Relaxed surfaces of Mo3N2 (Fddd)

Miller indices refer to the conventional cell with roughly a = 5.7 Å, b = 8.4 Å, c = 18.7 Å. A slab's termination, or an adsorbate's site, needn't be the most stable one. Unless it was free, the lattice is the bulk crystal's, which may come from another functional.

A (012) slab (48 Mo and 32 N atoms), relaxed in r2SCAN+rVV10 with the first 32 atoms held:
80
Lattice="5.7476 0 0 -2.8738 12.4653 0 0 0 27.6838" pbc="T T F"
Mo -2.036 10.682 11.517
Mo 0.599 10.682 11.517
N 0.718 1.802 11.94
N 3.592 1.875 12.007
Mo -0.706 8.298 12.211
Mo 2.143 8.33 12.175
Mo 0.706 5.433 12.373
Mo 3.604 5.4 12.408
N -0.718 11.929 12.643
N 2.155 11.855 12.577
Mo -0.599 3.049 13.067
Mo 2.036 3.049 13.067
N 2.155 6.634 13.49
N -0.718 6.708 13.557
Mo 3.604 0.698 13.725
Mo 0.706 0.665 13.761
Mo 2.168 10.265 13.923
Mo -0.731 10.233 13.959
N 3.592 4.223 14.127
N 0.718 4.296 14.193
Mo 0.838 7.882 14.617
Mo 3.473 7.882 14.617
N 0.718 11.467 15.041
N -2.155 11.54 15.107
Mo -0.731 5.53 15.275
Mo 2.168 5.498 15.311
Mo 0.731 2.6 15.509
Mo 3.58 2.633 15.473
N -0.718 9.055 15.677
N 2.155 9.129 15.743
Mo 2.275 0.249 16.167
Mo 4.91 0.249 16.167
N 2.153 0.076 7.634
N 5.028 0.143 7.626
N -0.722 9.15 8.432
Mo 0.716 0.997 8.584
Mo 3.594 1.002 8.576
Mo -0.713 11.099 8.957
N 0.716 4.987 9.08
N 3.593 4.986 9.089
Mo 2.148 11.245 9.185
N 2.154 2.29 9.482
N 5.022 2.266 9.516
Mo 0.655 8.568 9.613
Mo 3.658 8.569 9.625
Mo 2.157 5.822 10.042
Mo -0.725 5.78 10.054
Mo 0.727 3.499 10.519
N 2.154 9.656 10.49
Mo 3.575 3.489 10.567
Mo 2.166 0.642 10.855
Mo 5.014 0.633 10.874
N 0.732 7.106 11.075
N 3.583 7.109 11.092
N -0.695 3.868 16.646
N 2.189 3.889 16.664
Mo -2.157 10.339 16.847
Mo 0.686 10.323 16.854
Mo -0.772 7.496 17.092
Mo 2.107 7.493 17.127
N 0.703 1.344 17.196
N 3.583 1.469 17.315
Mo 0.751 5.107 17.622
Mo 3.649 5.069 17.665
N 0.66 8.648 18.226
N 3.542 8.637 18.244
Mo -0.568 2.705 18.374
Mo 2.127 2.712 18.368
Mo -2.165 12.275 18.555
Mo 0.697 12.285 18.621
Mo -0.747 10.012 19.2
Mo 2.131 10.005 19.181
Mo 3.417 7.03 19.578
Mo 0.549 7.055 19.575
Mo 3.136 4.305 20.076
Mo 0.255 4.364 20.099
N -2.19 10.845 20.113
N 0.692 10.872 20.114
N 2.007 5.89 20.436
N -0.856 5.944 20.46

A (101) slab (48 Mo and 32 N atoms), relaxed in r2SCAN+rVV10:
80
Lattice="8.355 0 0 0 9.6869 0 0 0 25.3296" pbc="T T F"
Mo 7.286 2.654 7.487
Mo 1.069 7.498 7.487
N 7.333 0.726 7.971
N 1.022 5.57 7.971
N 3.145 0.922 8.074
N 5.21 5.766 8.074
Mo 5.133 1.008 8.213
Mo 1.128 1.06 8.203
Mo 3.222 5.851 8.213
Mo 7.227 5.904 8.203
N 3.128 3.808 8.834
N 5.227 8.651 8.834
Mo 1.109 3.622 8.93
Mo 5.185 3.624 8.913
Mo 3.17 8.468 8.913
Mo 7.246 8.466 8.93
N 7.29 3.961 9.05
N 1.065 8.805 9.05
Mo 7.33 1.962 9.857
Mo 1.025 6.805 9.857
Mo 3.135 1.961 9.996
Mo 5.22 6.804 9.996
N 7.322 0.044 10.845
Mo 5.246 0.3 10.814
N 5.223 4.813 10.792
N 1.033 4.888 10.845
Mo 3.109 5.144 10.814
N 3.132 9.657 10.792
Mo 1.03 0.308 10.888
Mo 7.325 5.151 10.888
Mo 1.031 2.811 11.626
Mo 5.242 2.811 11.647
Mo 3.113 7.654 11.647
Mo 7.324 7.654 11.626
N 7.313 3.072 11.749
N 1.042 7.915 11.749
N 3.139 3.201 11.769
N 5.216 8.045 11.769
Mo 3.152 1.194 12.545
Mo 5.203 6.037 12.545
Mo 7.329 1.092 12.785
Mo 1.026 5.935 12.785
N 1.039 3.928 13.56
N 5.219 4.057 13.581
N 7.316 8.771 13.56
N 3.136 8.901 13.581
Mo 3.147 4.318 13.703
Mo 7.291 4.318 13.683
Mo 1.064 9.162 13.683
Mo 5.208 9.162 13.703
Mo 5.208 1.978 14.442
Mo 3.148 6.821 14.442
Mo 1.068 1.986 14.516
N 3.144 2.241 14.485
N 7.31 2.316 14.537
Mo 7.287 6.829 14.516
N 5.211 7.085 14.485
N 1.045 7.159 14.537
Mo 7.313 0.325 15.334
Mo 1.042 5.168 15.334
Mo 3.152 0.324 15.473
Mo 5.203 5.168 15.473
N 5.243 3.168 16.279
N 3.112 8.011 16.279
Mo 3.068 3.507 16.399
Mo 7.348 3.505 16.416
Mo 1.007 8.349 16.416
Mo 5.287 8.35 16.399
N 1.049 3.321 16.495
N 7.306 8.165 16.495
Mo 5.306 1.226 17.127
Mo 0.955 1.278 17.117
Mo 3.049 6.069 17.127
Mo 7.4 6.121 17.117
N 7.322 1.363 17.256
N 1.033 6.207 17.256
N 3.156 1.56 17.358
N 5.199 6.403 17.358
Mo 5.246 4.475 17.843
Mo 3.109 9.319 17.843

A (110) slab (60 Mo and 40 N atoms), relaxed in r2SCAN+rVV10 with the first 40 atoms held:
100
Lattice="5.0705 0 0 0 18.5016 0 0 0 25.3328" pbc="T T F"
Mo 3.643 6.938 10.743
Mo 1.108 11.563 10.743
Mo 3.724 1.009 10.818
Mo 3.738 3.616 10.838
Mo 1.149 5.634 10.845
Mo 3.684 12.867 10.845
Mo 1.202 14.885 10.838
Mo 1.188 17.493 10.818
Mo 1.243 2.313 10.94
Mo 1.163 8.242 10.865
Mo 3.698 10.26 10.865
Mo 3.778 16.189 10.94
N 1.99 0.632 12.025
N 1.99 3.993 12.025
N 4.525 5.356 12.025
N 4.525 8.52 12.025
N 1.99 9.982 12.025
N 1.99 13.145 12.025
N 4.525 14.508 12.025
N 4.525 17.87 12.025
Mo 2.737 2.313 13.111
Mo 0.201 16.189 13.111
Mo 0.256 1.009 13.233
Mo 0.242 3.616 13.213
Mo 2.831 5.634 13.206
Mo 2.817 8.242 13.185
Mo 0.282 10.26 13.185
Mo 0.296 12.867 13.206
Mo 2.777 14.885 13.213
Mo 2.791 17.493 13.233
Mo 0.337 6.938 13.308
Mo 2.872 11.563 13.308
N 3.619 0.731 14.393
N 3.619 3.895 14.393
N 1.083 5.257 14.393
N 1.083 8.619 14.393
N 3.619 9.883 14.393
N 3.619 13.244 14.393
N 1.083 14.607 14.393
N 1.083 17.771 14.393
N 3.811 0.716 7.517
N 3.817 3.903 7.501
N 1.291 5.386 7.526
N 1.279 8.499 7.509
N 3.814 10.002 7.509
N 3.827 13.116 7.526
N 1.282 14.598 7.501
N 1.276 17.786 7.517
Mo 4.493 2.298 8.418
Mo 4.742 5.512 8.443
Mo 4.737 8.377 8.437
Mo 2.201 10.125 8.437
Mo 2.206 12.989 8.443
Mo 1.958 16.203 8.418
Mo 2.153 0.939 8.493
Mo 2.165 3.709 8.477
Mo 4.701 14.793 8.477
Mo 4.688 17.563 8.493
Mo 2.084 6.943 8.573
Mo 4.619 11.558 8.573
N 0.358 0.717 9.723
N 0.351 3.931 9.723
N 2.886 14.57 9.723
N 2.893 17.785 9.723
N 2.873 5.246 9.762
N 2.866 8.636 9.767
N 0.331 9.865 9.767
N 0.338 13.255 9.762
Mo 1.821 6.94 15.501
Mo 4.357 11.562 15.501
Mo 1.906 0.991 15.58
Mo 4.465 2.316 15.649
Mo 1.921 3.64 15.611
Mo 4.411 5.617 15.594
Mo 4.422 8.254 15.616
Mo 1.887 10.247 15.616
Mo 1.876 12.884 15.594
Mo 4.456 14.862 15.611
Mo 1.93 16.185 15.649
Mo 4.441 17.511 15.58
N 0.17 0.658 16.798
N 0.162 3.974 16.797
N 2.695 5.373 16.788
N 2.689 8.527 16.778
N 0.154 9.974 16.778
N 0.16 13.128 16.788
N 2.697 14.528 16.797
N 2.705 17.844 16.798
Mo 1.024 2.316 17.763
Mo 3.64 6.951 17.833
Mo 1.105 11.551 17.833
Mo 3.559 16.186 17.763
Mo 3.534 0.884 17.889
Mo 3.526 3.798 17.885
Mo 1.002 5.529 17.885
Mo 1.002 8.404 17.886
Mo 3.537 10.098 17.886
Mo 3.537 12.972 17.885
Mo 0.991 14.704 17.885
Mo 0.999 17.617 17.889

A (110) slab (60 Mo and 40 N atoms), relaxed in r2SCAN+rVV10:
100
Lattice="5.0705 0 0 0 18.5016 0 0 0 26.4658" pbc="T T F"
Mo 4.654 8.306 7.4
Mo 2.118 10.195 7.4
Mo 4.638 5.39 7.6
Mo 2.043 7.058 7.586
Mo 4.579 11.443 7.586
Mo 2.103 13.112 7.6
N 2.892 5.288 8.386
N 0.357 13.213 8.386
N 0.365 3.846 8.504
N 2.91 8.63 8.499
N 0.375 9.871 8.499
N 2.9 14.655 8.504
N 0.305 0.775 8.651
N 2.84 17.727 8.651
Mo 3.782 0.893 9.564
Mo 3.65 3.56 9.622
Mo 1.114 14.941 9.622
Mo 1.247 17.608 9.564
Mo 1.127 2.358 9.725
Mo 1.179 5.523 9.665
Mo 3.704 6.926 9.658
Mo 1.188 8.276 9.727
Mo 3.723 10.226 9.727
Mo 1.169 11.576 9.658
Mo 3.714 12.979 9.665
Mo 3.662 16.144 9.725
N 1.899 0.657 10.891
N 2.02 4.014 10.92
N 4.528 5.348 10.879
N 4.516 8.521 10.885
N 1.98 9.981 10.885
N 1.993 13.154 10.879
N 4.555 14.488 10.92
N 4.434 17.845 10.891
Mo 2.701 2.287 11.926
Mo 0.166 16.215 11.926
Mo 0.215 1.002 12.023
Mo 0.225 3.587 12.023
Mo 2.76 14.915 12.023
Mo 2.75 17.5 12.023
Mo 2.846 5.621 12.085
Mo 0.344 6.927 12.118
Mo 2.812 8.222 12.059
Mo 0.277 10.28 12.059
Mo 2.879 11.575 12.118
Mo 0.311 12.88 12.085
N 3.619 0.768 13.233
N 3.619 3.825 13.233
N 1.083 5.25 13.233
N 1.083 8.617 13.233
N 3.619 9.884 13.233
N 3.619 13.251 13.233
N 1.083 14.676 13.233
N 1.083 17.733 13.233
Mo 1.823 6.927 14.347
Mo 4.358 11.575 14.347
Mo 1.952 1.002 14.442
Mo 1.942 3.587 14.443
Mo 4.391 5.621 14.381
Mo 4.425 8.222 14.407
Mo 1.89 10.28 14.407
Mo 1.856 12.88 14.381
Mo 4.477 14.915 14.443
Mo 4.487 17.5 14.442
Mo 4.536 2.287 14.54
Mo 2.001 16.215 14.54
N 0.147 4.014 15.545
N 2.682 14.488 15.545
N 0.268 0.657 15.575
N 2.709 5.348 15.587
N 2.722 8.521 15.581
N 0.186 9.981 15.581
N 0.174 13.154 15.587
N 2.803 17.845 15.575
Mo 1.04 2.358 16.741
Mo 0.979 8.276 16.739
Mo 3.514 10.226 16.739
Mo 3.575 16.144 16.741
Mo 3.588 3.56 16.844
Mo 0.988 5.523 16.8
Mo 3.533 6.926 16.807
Mo 0.998 11.576 16.807
Mo 3.523 12.979 16.8
Mo 1.052 14.941 16.844
Mo 3.455 0.893 16.902
Mo 0.92 17.608 16.902
N 1.861 0.775 17.814
N 4.397 17.727 17.814
N 1.802 3.846 17.961
N 4.327 8.63 17.967
N 1.792 9.871 17.967
N 4.337 14.655 17.961
N 4.345 5.288 18.079
N 1.81 13.213 18.079
Mo 2.599 5.39 18.866
Mo 0.123 7.058 18.88
Mo 2.659 11.443 18.88
Mo 0.064 13.112 18.866
Mo 2.584 8.306 19.066
Mo 0.048 10.195 19.066

A (100) slab (48 Mo and 32 N atoms), relaxed in r2SCAN+rVV10:
80
Lattice="8.355 0 0 -4.1775 9.2508 0 0 0 27.2732" pbc="T T F"
Mo -1.044 2.313 7.572
N 7.295 0.596 8.555
N 3.137 0.81 8.558
N 3.129 3.815 8.558
N -1.029 4.03 8.555
Mo 1.141 0.948 8.707
Mo 5.107 0.906 8.74
Mo 1.159 3.719 8.74
Mo 5.125 3.678 8.707
Mo -3.133 6.938 8.83
Mo -1.044 2.313 9.992
N 5.221 5.274 10.026
N 1.046 5.372 10.02
Mo -1.02 5.67 9.988
Mo 3.12 5.662 9.964
Mo -1.031 8.215 9.964
Mo 3.109 8.207 9.988
N 1.043 8.504 10.02
N -3.133 8.602 10.026
Mo 3.133 2.313 10.168
Mo -3.133 6.938 11.413
N 3.126 0.652 11.5
N 7.311 0.8 11.522
Mo 1.023 1.011 11.488
Mo 5.241 0.979 11.452
Mo 1.025 3.646 11.452
Mo 5.243 3.614 11.488
N -1.045 3.825 11.522
N 3.14 3.973 11.5
Mo 1.044 6.938 11.516
Mo 3.133 2.313 12.816
Mo -1.062 5.63 12.827
Mo 3.151 8.246 12.827
N 1.048 5.249 12.903
N 5.227 5.335 12.881
Mo 3.154 5.639 12.86
Mo -1.065 8.238 12.86
N -3.138 8.541 12.881
N 1.041 8.627 12.903
Mo -1.044 2.313 13.093
Mo 1.044 6.938 14.18
N 7.314 0.624 14.37
N 3.138 0.71 14.392
Mo 1.065 1.013 14.413
Mo 5.204 1.005 14.446
Mo 1.062 3.621 14.446
Mo 5.201 3.612 14.413
N 3.128 3.915 14.392
N -1.048 4.002 14.37
Mo -3.133 6.938 14.457
Mo -1.044 2.313 15.757
N 5.215 5.277 15.773
N 1.045 5.426 15.752
Mo -1.025 5.605 15.821
Mo 3.112 5.637 15.785
Mo -1.023 8.24 15.785
Mo 3.114 8.272 15.821
N 1.044 8.45 15.752
N -3.126 8.599 15.773
Mo 3.133 2.313 15.86
Mo -3.133 6.938 17.105
N 3.133 0.648 17.247
N 3.134 3.977 17.247
N 7.312 0.746 17.253
Mo 1.031 1.036 17.31
Mo 5.246 1.044 17.285
Mo 1.02 3.581 17.285
Mo 5.235 3.589 17.31
N -1.046 3.879 17.253
Mo 1.044 6.938 17.281
Mo 3.133 2.313 18.443
Mo -1.159 5.532 18.533
Mo 3.248 8.345 18.533
Mo 3.23 5.573 18.566
Mo -1.141 8.303 18.566
N 1.029 5.221 18.719
N 5.226 5.436 18.715
N -3.137 8.44 18.715
N 1.06 8.655 18.719
Mo 1.044 6.938 19.701
